Relaxed crystal structures

Ca2Ni9O13 (Cm), relaxed in r2SCAN:
{"group": "Cm", "cell": {"a": 9.673, "b": 2.979, "c": 16.208, "beta": 98.91}, "sites": [["Ca", "2a", 0, 0, 0], ["Ca", "2a", 0.4391, 0, 0.4599], ["Ni", "2a", 0.1599, 0, 0.3521], ["Ni", "2a", 0.2188, 0, 0.5691], ["Ni", "2a", 0.2226, 0, 0.895], ["Ni", "2a", 0.2775, 0, 0.1106], ["Ni", "2a", 0.4712, 0, 0.8096], ["Ni", "2a", 0.571, 0, 0.1904], ["Ni", "2a", 0.7234, 0, 0.7322], ["Ni", "2a", 0.8673, 0, 0.268], ["Ni", "2a", 0.9741, 0, 0.6526], ["O", "2a", 0.0913, 0, 0.7668], ["O", "2a", 0.1113, 0, 0.4605], ["O", "2a", 0.2299, 0, 0.2261], ["O", "2a", 0.3277, 0, 0.0057], ["O", "2a", 0.3573, 0, 0.7004], ["O", "2a", 0.5118, 0, 0.3039], ["O", "2a", 0.5916, 0, 0.9091], ["O", "2a", 0.6054, 0, 0.6177], ["O", "2a", 0.6463, 0, 0.0875], ["O", "2a", 0.7961, 0, 0.3676], ["O", "2a", 0.8435, 0, 0.5518], ["O", "2a", 0.8482, 0, 0.8453], ["O", "2a", 0.9223, 0, 0.1591]]}

Ni3PdO4 (Cmmm), relaxed in r2SCAN:
{"group": "Cmmm", "cell": {"a": 8.523, "b": 6.073, "c": 2.984}, "sites": [["Pd", "2a", 0, 0, 0], ["Ni", "2b", 0.5, 0, 0], ["Ni", "4f", 0.25, 0.25, 0.5], ["O", "4g", 0.2609, 0, 0], ["O", "4j", 0, 0.2735, 0.5]]}

Ni5Fe6TiO16 (P2/m), relaxed in r2SCAN:
{"group": "P2/m", "cell": {"a": 5.873, "b": 5.884, "c": 8.282, "beta": 89.79}, "sites": [["Ti", "1a", 0, 0, 0], ["Ni", "1d", 0.5, 0, 0], ["Ni", "4o", 0.7485, 0.2497, 0.2507], ["Fe", "1f", 0, 0.5, 0.5], ["Fe", "1h", 0.5, 0.5, 0.5], ["Fe", "2m", 0.2568, 0, 0.3719], ["Fe", "2n", 0.2487, 0.5, 0.1284], ["O", "2m", 0.9932, 0, 0.2377], ["O", "2m", 0.515, 0, 0.2436], ["O", "4o", 0.2501, 0.2633, 0.5019], ["O", "2n", 0.99, 0.5, 0.2597], ["O", "2n", 0.5092, 0.5, 0.2577], ["O", "4o", 0.2409, 0.2346, 0.9968]]}

Ni5Fe6TiO16 (P2/m), relaxed in r2SCAN+U:
{"group": "P2/m", "cell": {"a": 5.92, "b": 5.903, "c": 8.341, "beta": 90.02}, "sites": [["Ti", "1a", 0, 0, 0], ["Ni", "1d", 0.5, 0, 0], ["Ni", "4o", 0.7473, 0.2496, 0.2499], ["Fe", "1f", 0, 0.5, 0.5], ["Fe", "1h", 0.5, 0.5, 0.5], ["Fe", "2m", 0.2562, 0, 0.3712], ["Fe", "2n", 0.2472, 0.5, 0.1292], ["O", "2m", 0.994, 0, 0.236], ["O", "2m", 0.513, 0, 0.2439], ["O", "4o", 0.2501, 0.2645, 0.5019], ["O", "2n", 0.9896, 0.5, 0.2605], ["O", "2n", 0.5074, 0.5, 0.2585], ["O", "4o", 0.2387, 0.2342, 0.9977]]}

LiNi3Fe3O8 (R-3m), relaxed in r2SCAN:
{"group": "R-3m", "cell": {"a": 5.845, "c": 14.044}, "sites": [["Li", "3a", 0, 0, 0], ["Ni", "9e", 0.5, 0, 0], ["Fe", "9d", 0.5, 0, 0.5], ["O", "6c", 0, 0, 0.2517], ["O", "18h", 0.5078, 0.4922, 0.2484]]}

Ni5Fe6SiO16 (P2/m), relaxed in r2SCAN:
{"group": "P2/m", "cell": {"a": 5.852, "b": 5.817, "c": 8.196, "beta": 90.32}, "sites": [["Si", "1a", 0, 0, 0], ["Ni", "1d", 0.5, 0, 0], ["Ni", "4o", 0.7492, 0.2484, 0.2487], ["Fe", "1f", 0, 0.5, 0.5], ["Fe", "1h", 0.5, 0.5, 0.5], ["Fe", "2m", 0.2532, 0, 0.3653], ["Fe", "2n", 0.2407, 0.5, 0.1228], ["O", "2m", 0.9934, 0, 0.2195], ["O", "2m", 0.5151, 0, 0.2434], ["O", "4o", 0.2492, 0.2616, 0.5013], ["O", "2n", 0.9889, 0.5, 0.2581], ["O", "2n", 0.5065, 0.5, 0.2522], ["O", "4o", 0.2228, 0.2182, 0.9982]]}

MgNi10Fe14O32 (C2/m), relaxed in r2SCAN:
{"group": "C2/m", "cell": {"a": 10.19, "b": 5.897, "c": 19.375, "beta": 100.28}, "sites": [["Mg", "2a", 0, 0, 0], ["Fe", "2b", 0, 0.5, 0], ["Fe", "4e", 0.25, 0.25, 0], ["Ni", "4i", 0.8808, 0, 0.1282], ["Ni", "8j", 0.6252, 0.2556, 0.1283], ["Fe", "4i", 0.7551, 0, 0.2493], ["Fe", "4i", 0.4082, 0, 0.2167], ["Fe", "4i", 0.0947, 0, 0.282], ["Fe", "4i", 0.6251, 0, 0.3742], ["Ni", "8j", 0.376, 0.2496, 0.3747], ["Fe", "2d", 0, 0.5, 0.5], ["Fe", "4i", 0.1586, 0, 0.4692], ["O", "4i", 0.6875, 0, 0.061], ["O", "4i", 0.1849, 0, 0.0582], ["O", "8j", 0.9372, 0.2476, 0.0582], ["O", "4i", 0.0623, 0, 0.1833], ["O", "4i", 0.5733, 0, 0.1861], ["O", "8j", 0.3091, 0.2626, 0.1862], ["O", "4i", 0.4423, 0, 0.3156], ["O", "4i", 0.9309, 0, 0.3126], ["O", "8j", 0.1907, 0.2644, 0.3129], ["O", "4i", 0.8089, 0, 0.4327], ["O", "4i", 0.3215, 0, 0.4369], ["O", "8j", 0.0613, 0.2636, 0.4368]]}

Ni3Fe3O8 (R-3m), relaxed in r2SCAN:
{"group": "R-3m", "cell": {"a": 5.841, "c": 14.249}, "sites": [["Fe", "3a", 0, 0, 0], ["Fe", "6c", 0, 0, 0.3733], ["Ni", "9d", 0.5, 0, 0.5], ["O", "6c", 0, 0, 0.2385], ["O", "18h", 0.5083, 0.4917, 0.2499]]}

Ni7Fe10O24 (C2/m), relaxed in r2SCAN:
{"group": "C2/m", "cell": {"a": 10.099, "b": 5.836, "c": 14.201, "beta": 90.24}, "sites": [["Ni", "4i", 0.8307, 0, 0.1673], ["Fe", "8j", 0.5778, 0.2541, 0.1608], ["Ni", "4i", 0.6654, 0, 0.3346], ["Ni", "2d", 0, 0.5, 0.5], ["Ni", "4f", 0.25, 0.25, 0.5], ["Fe", "4i", 0.3316, 0, 0.0459], ["Fe", "4i", 0.3315, 0, 0.2907], ["Fe", "4i", -0.0005, 0, 0.3781], ["O", "4i", 0.6609, 0, 0.0868], ["O", "4i", 0.1639, 0, 0.0953], ["O", "8j", 0.4152, 0.2529, 0.097], ["O", "4i", 0.001, 0, 0.2476], ["O", "4i", 0.5106, 0, 0.2501], ["O", "8j", 0.241, 0.2692, 0.2491], ["O", "4i", 0.3323, 0, 0.4232], ["O", "4i", 0.8205, 0, 0.4211], ["O", "8j", 0.0892, 0.2686, 0.4216]]}

Ni7Fe10O24 (C2/m), relaxed in r2SCAN:
{"group": "C2/m", "cell": {"a": 25.155, "b": 5.852, "c": 5.857, "beta": 103.92}, "sites": [["Ni", "2c", 0, 0, 0.5], ["Fe", "8j", 0.0807, 0.2434, 0.3104], ["Ni", "4i", 0.6668, 0, 0.1623], ["Ni", "4i", 0.6679, 0, 0.6614], ["Ni", "4e", 0.25, 0.25, 0], ["Fe", "4i", 0.5416, 0, 0.7713], ["Fe", "4i", 0.1274, 0, 0.8676], ["Fe", "4i", 0.209, 0, 0.4639], ["O", "8j", 0.9963, 0.2446, 0.7198], ["O", "4i", 0.0897, 0, 0.1], ["O", "4i", 0.0837, 0, 0.5628], ["O", "4i", 0.5827, 0, 0.0854], ["O", "4i", 0.5902, 0, 0.5655], ["O", "8j", 0.1708, 0.2688, 0.9122], ["O", "8j", 0.1651, 0.267, 0.4152], ["O", "4i", 0.2543, 0, 0.2454], ["O", "4i", 0.2511, 0, 0.7755]]}

Ni7Fe10TiO24 (C2/m), relaxed in r2SCAN:
{"group": "C2/m", "cell": {"a": 10.032, "b": 5.905, "c": 14.248, "beta": 91.06}, "sites": [["Ni", "2b", 0, 0.5, 0], ["Fe", "4e", 0.25, 0.25, 0], ["Ni", "4i", 0.833, 0, 0.1669], ["Fe", "8j", 0.5691, 0.2618, 0.1628], ["Ni", "4i", 0.6633, 0, 0.3307], ["Ti", "2d", 0, 0.5, 0.5], ["Ni", "4f", 0.25, 0.25, 0.5], ["Fe", "4i", 0.3261, 0, 0.2843], ["Fe", "4i", -0.0067, 0, 0.3784], ["O", "4i", 0.6666, 0, 0.0814], ["O", "4i", 0.1641, 0, 0.0831], ["O", "8j", 0.4123, 0.2472, 0.0817], ["O", "4i", -0.0007, 0, 0.2459], ["O", "4i", 0.503, 0, 0.2417], ["O", "8j", 0.2379, 0.2629, 0.2439], ["O", "4i", 0.3369, 0, 0.4198], ["O", "4i", 0.8212, 0, 0.419], ["O", "8j", 0.0807, 0.2667, 0.4202]]}

Ni7Fe10O24 (C2/m), relaxed in r2SCAN+U:
{"group": "C2/m", "cell": {"a": 10.233, "b": 5.858, "c": 14.259, "beta": 89.98}, "sites": [["Ni", "4i", 0.8306, 0, 0.1672], ["Fe", "8j", 0.5781, 0.2545, 0.1609], ["Ni", "4i", 0.6663, 0, 0.3345], ["Ni", "2d", 0, 0.5, 0.5], ["Ni", "4f", 0.25, 0.25, 0.5], ["Fe", "4i", 0.3301, 0, 0.0474], ["Fe", "4i", 0.3346, 0, 0.2887], ["Fe", "4i", 1.0007, 0, 0.3794], ["O", "4i", 0.6576, 0, 0.0858], ["O", "4i", 0.1623, 0, 0.0932], ["O", "8j", 0.4119, 0.2596, 0.098], ["O", "4i", 0.004, 0, 0.2472], ["O", "4i", 0.511, 0, 0.2486], ["O", "8j", 0.2461, 0.2719, 0.2449], ["O", "4i", 0.3345, 0, 0.4205], ["O", "4i", 0.8219, 0, 0.4224], ["O", "8j", 0.0911, 0.2631, 0.4215]]}

Ni7Fe10O24 (P-1), relaxed in r2SCAN:
{"group": "P-1", "cell": {"a": 12.966, "b": 5.82, "c": 5.869, "alpha": 91.5, "beta": 103.89, "gamma": 76.83}, "sites": [["Fe", "1b", 0, 0, 0.5], ["Fe", "2i", 0.1581, 0.1683, 0.3019], ["Ni", "2i", 0.166, 0.6707, 0.3243], ["Ni", "2i", 0.3325, 0.3322, 0.1635], ["Ni", "2i", 0.334, 0.3321, 0.6612], ["Fe", "1d", 0.5, 0, 0], ["Ni", "1e", 0.5, 0.5, 0], ["Fe", "2i", 0.0848, 0.4491, 0.7758], ["Fe", "2i", 0.249, 0.8663, 0.8709], ["Fe", "2i", 0.4163, 0.7935, 0.4598], ["O", "2i", 0.9959, 0.2294, 0.7181], ["O", "2i", 0.9945, 0.7445, 0.7265], ["O", "2i", 0.1772, 0.9105, 0.1058], ["O", "2i", 0.1583, 0.9283, 0.5661], ["O", "2i", 0.1674, 0.4126, 0.0864], ["O", "2i", 0.1793, 0.4133, 0.5642], ["O", "2i", 0.3387, 0.0843, 0.9163], ["O", "2i", 0.3375, 0.5506, 0.9076], ["O", "2i", 0.3276, 0.11, 0.4194], ["O", "2i", 0.3294, 0.5735, 0.4116], ["O", "2i", 0.5082, 0.7528, 0.2441], ["O", "2i", 0.5026, 0.748, 0.765]]}

Ni7Fe10O24 (P3m1), relaxed in r2SCAN:
{"group": "P3m1", "cell": {"a": 5.861, "c": 14.253}, "sites": [["Fe", "1a", 0, 0, 0], ["Fe", "1c", "2/3", "1/3", 0.9546], ["Ni", "3d", 0.8365, 0.1635, 0.1612], ["Fe", "1c", "2/3", "1/3", 0.3289], ["Fe", "1b", "1/3", "2/3", 0.2739], ["Fe", "1a", 0, 0, 0.3728], ["Ni", "3d", 0.4984, 0.5016, 0.4895], ["Ni", "1b", "1/3", "2/3", 0.6553], ["Fe", "1a", 0, 0, 0.6109], ["Fe", "1c", "2/3", "1/3", 0.6937], ["Fe", "3d", 0.1693, 0.8307, 0.8246], ["O", "1c", "2/3", "1/3", 0.0825], ["O", "3d", 0.1453, 0.8547, 0.0931], ["O", "1a", 0, 0, 0.2445], ["O", "3d", 0.5148, 0.4852, 0.235], ["O", "1b", "1/3", "2/3", 0.4058], ["O", "3d", 0.8232, 0.1768, 0.4093], ["O", "1c", "2/3", "1/3", 0.5648], ["O", "3d", 0.1759, 0.8241, 0.5687], ["O", "1a", 0, 0, 0.7464], ["O", "3d", 0.4954, 0.5046, 0.7435], ["O", "1b", "1/3", "2/3", 0.8929], ["O", "3d", 0.8427, 0.1573, 0.9088]]}
